Relaxed point defects in In3GaN4 (P63mc)

Each is one defect in a periodic cell, named by the atoms that it adds and removes. Nearby atoms may have rearranged, and its site needn't be the most stable one. Unless it was free, the lattice is the bulk crystal's, which may come from another functional.

N in place of one Ga atom (Ga11In36N49, charge +3, atomic moments summing to 0.7 μB), loosely relaxed in r2SCAN:
96
Lattice="0 0 -11.1805 0 -11.9613 0 -10.3588 -5.9807 0" pbc="T T T"
In -0.019 -10.001 -11.172
In -1.761 -6.986 -11.174
In -8.631 -12.962 -11.083
N -8.543 -16.881 -10.565
N -1.851 -10.922 -10.563
N -3.47 -8.115 -10.56
N -5.293 -4.926 -10.562
N -1.62 -4.948 -10.566
N -0.003 -2.132 -10.564
N -6.92 -14.105 -10.544
N -8.759 -10.91 -10.544
N -5.084 -10.916 -10.544
N -6.914 -7.971 -10.34
N -3.452 -2.01 -10.34
N -0.189 -8.092 -9.897
N -0.509 -8.273 -8.579
In -8.576 -16.877 -8.435
In -6.775 -14.024 -8.395
In -5.174 -10.968 -8.377
In -1.866 -11.019 -8.433
In -8.614 -10.826 -8.393
In -3.564 -8.085 -8.43
In -10.343 -8.01 -8.402
Ga -6.905 -7.927 -8.402
In -5.194 -4.962 -8.401
In -1.63 -4.975 -8.435
Ga -3.41 -2.022 -8.402
N -0.148 -9.449 -7.942
N -1.335 -7.365 -7.94
N -8.547 -6.979 -7.773
N -5.267 -7.014 -7.751
N -3.404 -3.919 -7.772
N -1.796 -1.067 -7.753
N -5 -13.03 -7.73
N -6.865 -9.781 -7.731
N -8.365 -12.812 -7.648
N -10.352 -9.982 -7.536
N -3.455 -9.981 -7.543
N -6.909 -3.991 -7.537
Ga -6.905 -15.943 -5.588
In -5.131 -12.986 -5.553
Ga -10.346 -9.979 -5.587
Ga -3.459 -9.98 -5.596
In -6.897 -9.917 -5.554
In -0.023 -9.873 -5.589
In -1.651 -7.055 -5.588
In -8.61 -6.993 -5.594
In -5.207 -6.982 -5.575
In -3.448 -3.966 -5.593
In -1.74 -1.028 -5.576
In -8.619 -12.957 -5.516
N -8.571 -16.856 -5.026
N -5.066 -10.905 -4.963
N -1.812 -10.892 -5.005
N -10.351 -8.114 -4.975
N -3.428 -8.095 -5.006
N -1.614 -4.984 -5.028
N -5.29 -4.914 -4.975
N -6.89 -14.084 -4.93
N -8.728 -10.893 -4.93
N -3.43 -2.011 -4.75
N -10.319 -13.937 -4.71
N -6.906 -7.95 -4.75
In -8.619 -16.926 -2.819
Ga -10.355 -13.958 -2.757
In -6.912 -13.997 -2.753
In -8.662 -10.96 -2.754
In -5.159 -10.959 -2.791
In -1.757 -10.953 -2.807
In -10.353 -8.022 -2.806
Ga -6.91 -7.969 -2.807
In -3.454 -8.019 -2.809
In -5.208 -4.964 -2.806
In -1.698 -4.99 -2.82
Ga -3.448 -2.005 -2.808
N -5.07 -13.032 -2.168
N -6.908 -9.844 -2.168
N -8.532 -7.031 -2.185
N -5.276 -7.044 -2.192
N -3.441 -3.882 -2.186
N -1.826 -1.059 -2.192
N -8.762 -13.041 -2.063
N -0.01 -9.838 -2.134
N -1.616 -7.061 -2.135
N -3.453 -9.977 -1.965
N -6.918 -4.01 -1.962
N -0.017 -4.002 -1.963
In -5.141 -12.982 -0.01
Ga -3.475 -9.988 -0.03
In -6.899 -9.929 -0.01
In -8.613 -7.008 -0.022
In -5.233 -6.988 -0.035
Ga -6.908 -4.008 -0.029
In -3.461 -3.962 -0.022
Ga -0.011 -3.989 -0.029
In -1.758 -1.049 -0.034

N in place of one Ga atom (Ga11In36N49, charge +1, atomic moments summing to 0.7 μB), loosely relaxed in r2SCAN:
96
Lattice="0 0 -11.1805 0 -11.9613 0 -10.3588 -5.9807 0" pbc="T T T"
In -5.16 -12.998 -11.176
In -0.049 -9.986 -11.164
In -6.921 -9.939 -11.176
In -1.762 -7.021 -11.159
In -8.7 -13.002 -10.929
N -8.556 -16.87 -10.567
N -1.876 -10.936 -10.571
N -3.502 -8.13 -10.578
N -1.616 -4.965 -10.563
N -5.293 -4.932 -10.567
N -0.01 -2.131 -10.568
N -6.91 -14.111 -10.527
N -8.761 -10.897 -10.527
N -5.102 -10.927 -10.545
N -6.924 -7.965 -10.344
N -3.453 -2.022 -10.343
N -0.203 -8.099 -9.945
N -0.47 -8.248 -8.575
In -8.597 -16.802 -8.424
In -5.188 -10.981 -8.367
In -1.829 -10.982 -8.419
In -3.532 -8.082 -8.43
In -10.326 -8.012 -8.4
Ga -6.899 -7.908 -8.4
In -1.579 -5.034 -8.42
In -5.184 -4.944 -8.399
Ga -3.391 -2.025 -8.4
In -6.83 -13.956 -8.346
In -8.584 -10.901 -8.348
N -1.408 -7.375 -7.958
N -0.149 -9.482 -7.944
N -8.513 -12.892 -7.755
N -5.255 -7.002 -7.764
N -8.544 -6.938 -7.787
N -3.364 -3.935 -7.785
N -1.78 -1.061 -7.766
N -4.97 -13.047 -7.73
N -6.862 -9.749 -7.732
N -10.328 -9.971 -7.53
N -3.476 -9.996 -7.549
N -6.886 -3.975 -7.532
In -8.593 -12.939 -5.653
Ga -6.896 -15.929 -5.585
In -5.139 -12.991 -5.562
Ga -10.328 -9.98 -5.583
Ga -3.457 -9.976 -5.61
In -6.904 -9.921 -5.563
In 0 -9.833 -5.625
In -1.611 -7.055 -5.638
In -8.601 -6.978 -5.608
In -5.194 -6.981 -5.592
In -3.431 -3.966 -5.607
In -1.733 -1.018 -5.594
N -8.564 -16.849 -5.018
N -5.063 -10.903 -4.959
N -1.794 -10.878 -5.018
N -10.343 -8.103 -4.974
N -3.408 -8.087 -5.017
N -1.604 -4.981 -5.021
N -5.276 -4.912 -4.975
N -6.892 -14.08 -4.905
N -8.723 -10.896 -4.903
N -6.9 -7.944 -4.755
N -3.422 -2.007 -4.754
N -10.284 -13.911 -4.709
In -8.623 -16.921 -2.816
Ga -10.343 -13.949 -2.758
In -5.166 -10.964 -2.79
In -1.756 -10.952 -2.822
In -10.351 -8.026 -2.806
Ga -6.912 -7.971 -2.811
In -3.449 -8.02 -2.822
In -5.209 -4.96 -2.808
In -1.695 -5 -2.82
Ga -3.45 -2.007 -2.81
In -6.943 -13.986 -2.735
In -8.665 -10.992 -2.733
N -5.074 -13.038 -2.163
N -6.911 -9.844 -2.163
N -8.532 -7.03 -2.181
N -5.276 -7.044 -2.2
N -3.438 -3.883 -2.182
N -1.826 -1.06 -2.195
N -0.016 -9.841 -2.137
N -1.62 -7.066 -2.133
N -8.776 -13.05 -1.982
N -3.457 -9.981 -1.975
N -6.918 -4.012 -1.957
N -0.019 -4.002 -1.959
Ga -3.493 -10.001 -0.031
In -8.621 -6.995 -0.011
In -5.238 -6.994 -0.036
Ga -6.912 -3.996 -0.017
In -3.451 -3.976 -0.011
Ga -0.004 -4 -0.02
In -1.767 -1.047 -0.029

N in place of one In atom (Ga12In35N49, charge +2), loosely relaxed in r2SCAN:
96
Lattice="0 0 -11.1805 0 -11.9613 0 -10.3588 -5.9807 0" pbc="T T T"
In -5.217 -12.953 -11.173
In -8.541 -6.971 -11.169
In -1.756 -1.093 -11.167
Ga -0.009 -3.951 -11.139
In -3.435 -3.939 -11.129
N -2.939 -8.008 -10.793
N -7.045 -14.022 -10.575
N -1.819 -10.965 -10.551
N -5.045 -10.838 -10.555
N -0.555 -7.904 -10.636
N -1.607 -4.799 -10.57
N -8.53 -16.835 -10.541
N -8.736 -10.883 -10.532
N -10.291 -8.04 -10.545
N -5.304 -4.873 -10.538
N -6.788 -7.945 -10.36
N -3.521 -13.908 -10.332
In -1.699 -4.914 -8.472
In -8.61 -16.911 -8.369
In -6.949 -13.97 -8.401
Ga -3.481 -13.943 -8.388
In -1.776 -10.974 -8.375
In -8.687 -10.921 -8.361
In -5.152 -10.921 -8.378
In -10.351 -8.009 -8.374
Ga -6.871 -7.959 -8.407
In -3.365 -7.968 -8.433
In -5.203 -4.936 -8.364
Ga -0.139 -7.94 -8.339
N -8.832 -13.034 -7.834
N -5.113 -12.999 -7.775
N -6.912 -9.829 -7.775
N -0.035 -9.808 -7.808
N -8.5 -7.029 -7.778
N -5.218 -7.044 -7.814
N -1.842 -1.067 -7.762
N -1.649 -6.962 -7.701
N -3.456 -3.845 -7.73
N -6.916 -15.927 -7.551
N -3.445 -9.915 -7.572
N -0.023 -3.981 -7.498
Ga -6.915 -15.94 -5.612
In -8.713 -12.99 -5.597
In -5.17 -12.979 -5.606
Ga -3.45 -9.955 -5.606
In -6.909 -9.93 -5.606
In -0.021 -9.914 -5.595
In -8.601 -7 -5.606
In -5.188 -7 -5.605
In -3.446 -3.957 -5.567
Ga -0.007 -3.991 -5.558
In -1.763 -1.04 -5.598
In -1.719 -6.956 -5.535
N -8.548 -16.875 -4.998
N -6.944 -14.067 -4.976
N -8.735 -10.922 -4.981
N -5.069 -10.896 -4.995
N -1.836 -10.912 -5.006
N -10.355 -8.095 -4.951
N -5.3 -4.927 -4.982
N -3.439 -8.092 -4.89
N -6.893 -7.968 -4.761
N -1.627 -4.929 -4.818
N -3.474 -13.95 -4.742
N -0.056 -7.968 -4.649
In -1.752 -11.008 -2.852
In -6.916 -13.991 -2.801
Ga -3.471 -13.948 -2.801
In -8.654 -10.952 -2.819
In -5.171 -10.975 -2.834
In -10.336 -8.005 -2.787
Ga -6.9 -7.988 -2.816
In -8.572 -5.004 -2.834
In -5.221 -4.958 -2.82
Ga -10.281 -14.058 -2.713
In -3.485 -8.057 -2.722
In -1.711 -4.859 -2.635
N -10.352 -15.911 -2.176
N -8.757 -13.024 -2.159
N -5.096 -13.023 -2.162
N -6.899 -9.856 -2.182
N -8.498 -7.049 -2.161
N -5.274 -7.036 -2.17
N -1.832 -1.091 -2.162
N -3.505 -3.858 -2.135
N -6.916 -15.951 -1.961
N -3.442 -10.037 -1.986
N -10.313 -9.971 -1.921
N -1.635 -7.383 -1.504
N -1.711 -7.708 -0.184
Ga -3.392 -10.128 -0.083
Ga -6.927 -15.901 -0.02
In -8.828 -12.91 -0.019
In -0.019 -10.058 -0.036
In -6.901 -9.917 -0.013
In -5.147 -6.891 -0.042

N in place of one In atom (Ga12In35N49, charge -2), loosely relaxed in r2SCAN:
96
Lattice="0 0 -11.1805 0 -11.9613 0 -10.3588 -5.9807 0" pbc="T T T"
In -5.063 -6.949 -11.164
Ga -0.026 -3.963 -11.154
In -3.408 -3.98 -11.142
N -1.681 -8.059 -10.98
N -8.538 -16.839 -10.56
N -7.051 -14.031 -10.591
N -1.814 -11.003 -10.561
N -8.747 -10.898 -10.556
N -5.06 -10.866 -10.552
N -10.293 -8.042 -10.56
N -5.306 -4.879 -10.548
N -1.592 -4.814 -10.508
N -2.894 -8.197 -10.404
N -6.799 -7.949 -10.357
N -3.517 -13.929 -10.348
N -0.528 -7.991 -10.264
In -8.611 -16.911 -8.391
In -6.945 -13.976 -8.424
Ga -3.478 -13.958 -8.406
In -1.775 -10.982 -8.395
In -8.679 -10.926 -8.393
In -5.162 -10.934 -8.384
In -10.358 -8.002 -8.399
Ga -6.881 -7.961 -8.406
In -1.694 -4.969 -8.408
In -5.208 -4.946 -8.383
In -3.361 -7.957 -8.221
Ga -0.162 -7.936 -8.249
N -8.806 -13.027 -7.849
N -5.108 -13.011 -7.779
N -6.912 -9.829 -7.765
N -0.033 -9.847 -7.801
N -8.509 -7.023 -7.785
N -5.266 -7.03 -7.772
N -3.467 -3.848 -7.752
N -1.849 -1.075 -7.761
N -6.919 -15.928 -7.55
N -3.453 -9.98 -7.551
N -10.352 -9.942 -7.537
N -1.635 -6.947 -7.506
In -8.651 -12.969 -5.652
Ga -6.904 -15.94 -5.603
In -5.165 -12.979 -5.605
Ga -3.471 -9.976 -5.602
In -0.002 -9.969 -5.625
In -6.912 -9.93 -5.589
In -8.59 -6.994 -5.611
In -5.207 -6.99 -5.582
Ga -0.011 -3.962 -5.601
In -3.443 -3.942 -5.59
In -1.762 -1.028 -5.59
In -1.693 -6.948 -5.264
N -6.91 -14.072 -4.969
N -8.744 -10.905 -4.98
N -5.088 -10.917 -4.972
N -1.842 -10.91 -4.98
N -10.341 -8.063 -4.968
N -3.518 -8.146 -4.969
N -8.516 -4.932 -4.988
N -5.287 -4.915 -4.964
N -1.612 -4.798 -4.921
N -10.254 -14.026 -4.816
N -3.473 -13.934 -4.746
N -6.909 -7.971 -4.744
Ga -0.012 -7.977 -2.868
In -8.594 -16.921 -2.825
In -6.944 -13.965 -2.791
Ga -3.474 -13.946 -2.803
In -1.76 -10.953 -2.82
In -8.689 -10.946 -2.805
In -5.167 -10.943 -2.807
In -10.35 -7.993 -2.799
Ga -6.903 -7.968 -2.799
In -3.456 -8.009 -2.765
N -1.643 -7.004 -2.807
In -5.196 -4.954 -2.788
In -1.704 -4.924 -2.707
N -8.793 -13.017 -2.159
N -5.1 -13.006 -2.168
N -1.841 -13.018 -2.178
N -6.918 -9.841 -2.179
N -0.002 -9.846 -2.192
N -8.512 -7.019 -2.171
N -5.283 -7.034 -2.144
N -3.478 -3.828 -2.143
N -6.912 -15.934 -1.966
N -3.456 -9.984 -1.943
N -10.338 -9.928 -1.927
In -0.033 -10.017 -0.057
Ga -6.924 -15.911 -0.025
In -8.898 -12.955 -0.002
In -5.222 -12.97 0
Ga -3.4 -10.098 -0.032
In -6.911 -9.926 -0.013
In -8.539 -6.972 -0.003
In -1.757 -1.102 -0.009

N in place of one In atom (Ga12In35N49, charge +3, atomic moments summing to 0.7 μB), loosely relaxed in r2SCAN:
96
Lattice="0 0 -11.1805 0 -11.9613 0 -10.3588 -5.9807 0" pbc="T T T"
In -5.206 -12.955 -11.173
In -8.54 -6.97 -11.174
N -2.942 -7.979 -10.787
N -7.027 -14.037 -10.572
N -0.552 -7.868 -10.626
N -8.538 -16.843 -10.536
N -1.816 -10.952 -10.534
N -8.731 -10.899 -10.531
N -5.038 -10.849 -10.546
N -10.308 -8.055 -10.542
N -5.314 -4.896 -10.531
N -1.606 -4.632 -10.487
N -6.8 -7.958 -10.356
N -3.492 -13.93 -10.332
In -8.613 -16.911 -8.362
In -6.944 -13.977 -8.397
Ga -3.478 -13.945 -8.381
In -1.777 -10.981 -8.358
In -8.673 -10.926 -8.356
In -5.155 -10.928 -8.367
In -10.345 -7.999 -8.361
Ga -6.877 -7.967 -8.402
In -3.379 -7.984 -8.435
Ga -0.137 -7.946 -8.362
In -5.218 -4.949 -8.355
In -1.711 -4.93 -8.347
N -8.832 -13.037 -7.847
N -5.108 -13.007 -7.778
N -6.912 -9.834 -7.772
N -0.038 -9.808 -7.811
N -5.223 -7.052 -7.815
N -8.5 -7.027 -7.778
N -1.84 -1.076 -7.76
N -1.658 -6.979 -7.714
N -3.466 -3.849 -7.736
N -3.447 -9.92 -7.565
N -6.919 -15.93 -7.548
N -0.013 -3.977 -7.504
Ga -6.918 -15.943 -5.61
In -8.712 -12.995 -5.606
In -5.173 -12.979 -5.605
Ga -3.454 -9.959 -5.599
In -6.908 -9.931 -5.602
In -0.021 -9.917 -5.594
In -8.598 -6.998 -5.602
In -5.19 -7.011 -5.607
In -3.463 -3.952 -5.562
Ga 0.001 -3.988 -5.56
In -1.763 -1.041 -5.591
In -1.724 -6.976 -5.546
N -8.551 -16.876 -4.994
N -6.945 -14.07 -4.981
N -8.736 -10.926 -4.991
N -5.072 -10.9 -4.992
N -1.836 -10.914 -5.007
N -10.354 -8.097 -4.956
N -5.303 -4.936 -4.99
N -3.44 -8.095 -4.891
N -1.629 -4.933 -4.861
N -6.896 -7.97 -4.757
N -3.477 -13.95 -4.743
N -0.057 -7.965 -4.652
In -1.748 -11.004 -2.853
In -6.912 -13.997 -2.807
Ga -3.469 -13.947 -2.805
In -8.641 -10.962 -2.833
In -5.165 -10.973 -2.832
In -10.338 -8.004 -2.795
Ga -6.899 -7.991 -2.814
In -8.583 -5 -2.83
In -5.237 -4.974 -2.832
Ga -10.277 -14.048 -2.716
In -3.48 -8.054 -2.729
In -1.708 -4.865 -2.702
N -8.748 -13.023 -2.16
N -5.091 -13.027 -2.158
N -6.899 -9.861 -2.181
N -0.002 -9.916 -2.164
N -8.505 -7.052 -2.16
N -5.272 -7.042 -2.169
N -3.498 -3.876 -2.156
N -1.83 -1.091 -2.166
N -3.435 -10.026 -1.982
N -6.917 -3.995 -1.961
N -10.322 -9.989 -1.941
N -1.631 -7.326 -1.496
N -1.71 -7.662 -0.171
Ga -3.39 -10.124 -0.082
Ga -6.935 -15.915 -0.022
In -8.794 -12.926 -0.027
In -0.021 -10.052 -0.031
Ga -10.277 -9.903 -0.008
In -6.89 -9.928 -0.015
In -5.156 -6.916 -0.044
In -3.53 -3.914 -0.002
In -1.753 -1.065 0

N in place of one In atom (Ga12In35N49, charge +1, atomic moments summing to 0.7 μB), loosely relaxed in r2SCAN:
96
Lattice="0 0 -11.1805 0 -11.9613 0 -10.3588 -5.9807 0" pbc="T T T"
In -5.214 -12.942 -11.175
In -8.53 -6.965 -11.175
In -1.755 -1.068 -11.169
In -3.437 -3.924 -11.138
Ga -0.002 -3.94 -11.142
N -2.961 -8.024 -10.805
N -7.05 -14.017 -10.584
N -5.036 -10.83 -10.556
N -0.524 -7.895 -10.632
N -1.607 -4.814 -10.587
N -8.529 -16.839 -10.541
N -1.813 -10.956 -10.548
N -8.731 -10.867 -10.526
N -10.292 -8.03 -10.541
N -5.298 -4.865 -10.536
N -6.772 -7.935 -10.362
N -3.516 -13.901 -10.326
In -3.368 -7.953 -8.472
In -1.709 -4.909 -8.48
In -8.614 -16.904 -8.372
In -6.954 -13.965 -8.409
Ga -3.483 -13.939 -8.381
In -1.777 -10.965 -8.379
In -8.691 -10.913 -8.358
In -5.155 -10.913 -8.38
In -10.353 -8.004 -8.369
Ga -6.871 -7.952 -8.408
Ga -0.16 -7.919 -8.429
In -5.201 -4.93 -8.364
N -8.842 -13.03 -7.848
N -5.118 -12.993 -7.774
N -1.843 -13.02 -7.759
N -6.915 -9.822 -7.77
N -0.037 -9.786 -7.826
N -8.503 -7.023 -7.777
N -5.221 -7.037 -7.808
N -1.658 -6.953 -7.715
N -3.455 -3.839 -7.714
N -6.917 -15.921 -7.551
N -3.448 -9.899 -7.576
N -0.035 -3.979 -7.492
Ga -6.912 -15.942 -5.61
In -8.725 -12.996 -5.61
In -5.174 -12.985 -5.603
In -6.914 -9.929 -5.6
Ga -3.453 -9.949 -5.609
In -0.023 -9.907 -5.609
In -8.604 -7.003 -5.602
In -5.185 -7.002 -5.605
In -1.719 -6.955 -5.554
In -1.764 -1.04 -5.593
In -3.427 -3.969 -5.538
Ga -0.026 -4.003 -5.544
N -8.55 -16.875 -5.005
N -6.952 -14.067 -4.976
N -8.738 -10.927 -4.985
N -5.073 -10.899 -4.999
N -1.837 -10.91 -5.013
N -10.358 -8.098 -4.951
N -5.298 -4.928 -4.977
N -3.438 -8.091 -4.894
N -6.892 -7.966 -4.757
N -1.621 -4.948 -4.773
N -3.476 -13.949 -4.74
N -0.063 -7.971 -4.646
In -6.929 -13.997 -2.795
In -8.661 -10.959 -2.815
In -5.166 -10.985 -2.832
In -1.747 -11.017 -2.848
In -10.35 -8.031 -2.782
Ga -6.891 -7.99 -2.808
In -8.579 -5.013 -2.834
In -5.211 -4.967 -2.807
Ga -3.464 -2.011 -2.795
Ga -10.318 -14.064 -2.697
In -3.464 -8.071 -2.726
In -1.701 -5.01 -2.524
N -10.349 -15.93 -2.175
N -8.769 -13.031 -2.159
N -5.097 -13.039 -2.163
N -6.898 -9.864 -2.186
N -8.503 -7.063 -2.166
N -5.26 -7.047 -2.164
N -1.834 -1.099 -2.162
N -3.484 -3.877 -2.139
N -3.443 -10.051 -1.993
N -6.916 -4 -1.963
N -10.315 -9.979 -1.916
N -1.627 -7.365 -1.551
N -1.708 -7.669 -0.19
Ga -3.378 -10.073 -0.078
Ga -6.926 -15.906 -0.019
In -8.849 -12.899 -0.018
In -0.018 -10.022 -0.027
In -6.895 -9.912 -0.013
In -5.086 -6.901 -0.026

N in place of one In atom (Ga12In35N49, charge -1, atomic moments summing to 0.7 μB), loosely relaxed in r2SCAN:
96
Lattice="0 0 -11.1805 0 -11.9613 0 -10.3588 -5.9807 0" pbc="T T T"
In -8.918 -12.952 -11.176
In -5.049 -6.958 -11.155
Ga -0.024 -3.963 -11.157
In -3.406 -3.973 -11.14
N -1.707 -8.012 -11.006
N -8.541 -16.841 -10.557
N -7.058 -14.034 -10.596
N -1.813 -10.994 -10.556
N -8.745 -10.897 -10.553
N -5.065 -10.868 -10.551
N -10.297 -8.042 -10.556
N -5.298 -4.888 -10.549
N -1.593 -4.847 -10.525
N -2.929 -8.161 -10.427
N -6.79 -7.955 -10.356
N -3.516 -13.927 -10.342
N -0.549 -7.959 -10.285
In -8.609 -16.911 -8.389
In -6.944 -13.984 -8.427
Ga -3.478 -13.954 -8.399
In -1.775 -10.983 -8.394
In -8.678 -10.924 -8.391
In -5.161 -10.932 -8.383
In -10.357 -8.002 -8.393
Ga -6.876 -7.965 -8.404
In -1.694 -4.974 -8.411
In -5.204 -4.948 -8.381
Ga -0.167 -7.938 -8.266
In -3.352 -7.965 -8.227
N -8.806 -13.031 -7.866
N -5.114 -13.011 -7.78
N -6.912 -9.832 -7.759
N -0.031 -9.849 -7.804
N -8.505 -7.026 -7.787
N -5.257 -7.034 -7.781
N -3.464 -3.849 -7.755
N -1.846 -1.075 -7.756
N -6.914 -15.932 -7.549
N -3.453 -9.985 -7.547
N -10.354 -9.944 -7.539
N -1.635 -6.949 -7.501
In -8.658 -12.975 -5.664
Ga -6.903 -15.939 -5.6
In -5.165 -12.98 -5.603
Ga -3.468 -9.98 -5.598
In -0.004 -9.963 -5.627
In -6.909 -9.926 -5.581
In -8.584 -6.991 -5.609
In -5.2 -6.991 -5.59
Ga -0.008 -3.962 -5.601
In -3.439 -3.944 -5.59
In -1.759 -1.03 -5.583
In -1.692 -6.944 -5.258
N -6.913 -14.068 -4.971
N -8.74 -10.91 -4.984
N -5.089 -10.917 -4.971
N -1.839 -10.912 -4.975
N -10.334 -8.063 -4.97
N -3.516 -8.144 -4.974
N -8.518 -4.93 -4.989
N -5.285 -4.917 -4.963
N -1.61 -4.792 -4.914
N -10.252 -14.025 -4.814
N -3.474 -13.936 -4.745
N -6.902 -7.965 -4.739
Ga -0.012 -7.982 -2.865
In -8.601 -16.921 -2.824
In -6.947 -13.971 -2.792
Ga -3.478 -13.947 -2.8
In -8.692 -10.952 -2.806
In -1.759 -10.951 -2.811
In -5.165 -10.944 -2.805
In -10.346 -7.993 -2.799
Ga -6.898 -7.966 -2.791
In -3.451 -8.015 -2.774
N -1.644 -7.003 -2.818
In -5.194 -4.959 -2.784
In -1.704 -4.925 -2.703
N -8.793 -13.023 -2.15
N -5.106 -13.007 -2.169
N -1.84 -13.022 -2.181
N -6.92 -9.845 -2.184
N -0.003 -9.846 -2.18
N -8.51 -7.019 -2.168
N -5.271 -7.04 -2.129
N -3.479 -3.831 -2.138
N -6.911 -15.941 -1.969
N -3.458 -9.984 -1.938
N -10.335 -9.928 -1.928
Ga -6.924 -15.92 -0.028
In -5.221 -12.971 -0.004
Ga -3.401 -10.085 -0.023
In -0.04 -9.999 -0.041
In -6.915 -9.93 -0.018
In -8.534 -6.972 -0.002
In -1.76 -1.089 -0.01

Ga in place of one N atom (Ga13In36N47, charge +2), loosely relaxed in r2SCAN:
96
Lattice="0 0 -11.1805 0 -11.9613 0 -10.3588 -5.9807 0" pbc="T T T"
In -3.475 -3.944 -11.161
N -3.482 -8.073 -10.708
N -8.729 -10.888 -10.553
N -1.837 -10.924 -10.625
N -1.618 -4.917 -10.604
N -0.019 -2.127 -10.553
N -6.891 -14.066 -10.546
N -5.065 -10.88 -10.534
N -8.531 -4.926 -10.546
N -5.305 -4.906 -10.538
N -10.325 -13.963 -10.404
N -3.454 -13.937 -10.342
N -6.924 -7.969 -10.339
Ga -9.925 -14.103 -8.587
In -3.614 -7.653 -8.61
In -1.785 -11.104 -8.519
In -6.792 -13.961 -8.393
Ga -3.459 -13.94 -8.404
In -8.678 -10.931 -8.399
In -5.121 -10.849 -8.38
Ga -6.971 -7.983 -8.403
In -8.579 -5.059 -8.394
In -1.861 -5.093 -8.427
In -5.265 -4.918 -8.371
In -0.07 -2.132 -8.393
N -8.654 -13.01 -7.758
N -5.025 -12.921 -7.756
N -0.056 -9.852 -7.76
N -6.914 -9.84 -7.758
N -8.611 -7.103 -7.763
N -3.516 -3.819 -7.758
N -5.428 -6.987 -7.734
N -1.84 -1.091 -7.74
N -3.29 -9.76 -7.561
N -0.11 -4.125 -7.563
N -6.978 -15.912 -7.539
Ga -1.661 -8.627 -7.151
In -8.624 -12.981 -5.575
In -5.13 -12.978 -5.59
In -6.917 -9.934 -5.591
In -8.61 -7.039 -5.597
In -5.229 -6.989 -5.571
Ga -6.893 -3.986 -5.595
Ga -0.02 -4.025 -5.613
In -3.457 -3.945 -5.603
In -1.751 -1.023 -5.575
In -10.271 -15.965 -5.457
Ga -3.475 -9.959 -5.525
In -1.675 -6.993 -5.136
N -6.878 -14.082 -4.97
N -8.745 -10.914 -4.987
N -5.076 -10.902 -4.996
N -1.82 -10.892 -4.985
N -8.477 -4.974 -4.952
N -5.28 -4.915 -4.977
N -0.007 -2.151 -4.994
N -3.511 -8.101 -4.876
N -1.638 -4.91 -4.922
N -10.237 -13.996 -4.654
N -6.914 -7.988 -4.747
N -3.447 -1.995 -4.747
In -6.882 -13.993 -2.8
Ga -3.458 -13.95 -2.81
In -5.161 -10.954 -2.811
In -1.756 -10.956 -2.796
In -8.654 -10.942 -2.812
In -10.349 -8.019 -2.823
Ga -6.922 -7.98 -2.811
In -8.569 -4.999 -2.774
In -5.206 -4.944 -2.811
Ga -10.285 -13.976 -2.726
In -3.507 -8.02 -2.696
In -1.708 -4.908 -2.726
N -10.342 -15.857 -2.182
N -8.693 -13.004 -2.159
N -5.067 -13.011 -2.172
N -6.898 -9.847 -2.178
N -8.535 -7.058 -2.164
N -5.325 -7.011 -2.193
N -1.604 -7.043 -2.239
N -3.472 -3.847 -2.151
N -1.821 -1.069 -2.214
N -10.333 -9.964 -1.956
N -3.457 -10 -1.966
N -6.903 -15.943 -1.945
In -1.689 -6.972 -0.052
In -5.287 -6.945 -0.053
In -1.758 -1.056 -0.062
In -10.353 -15.959 -0.041
Ga -6.91 -15.935 -0.006
In -5.138 -12.951 -0.007
In -8.597 -12.929 -0.029
Ga -10.349 -9.966 -0.016
Ga -3.466 -9.976 -0.034
In -6.898 -9.921 -0.01
In -8.632 -7.013 0
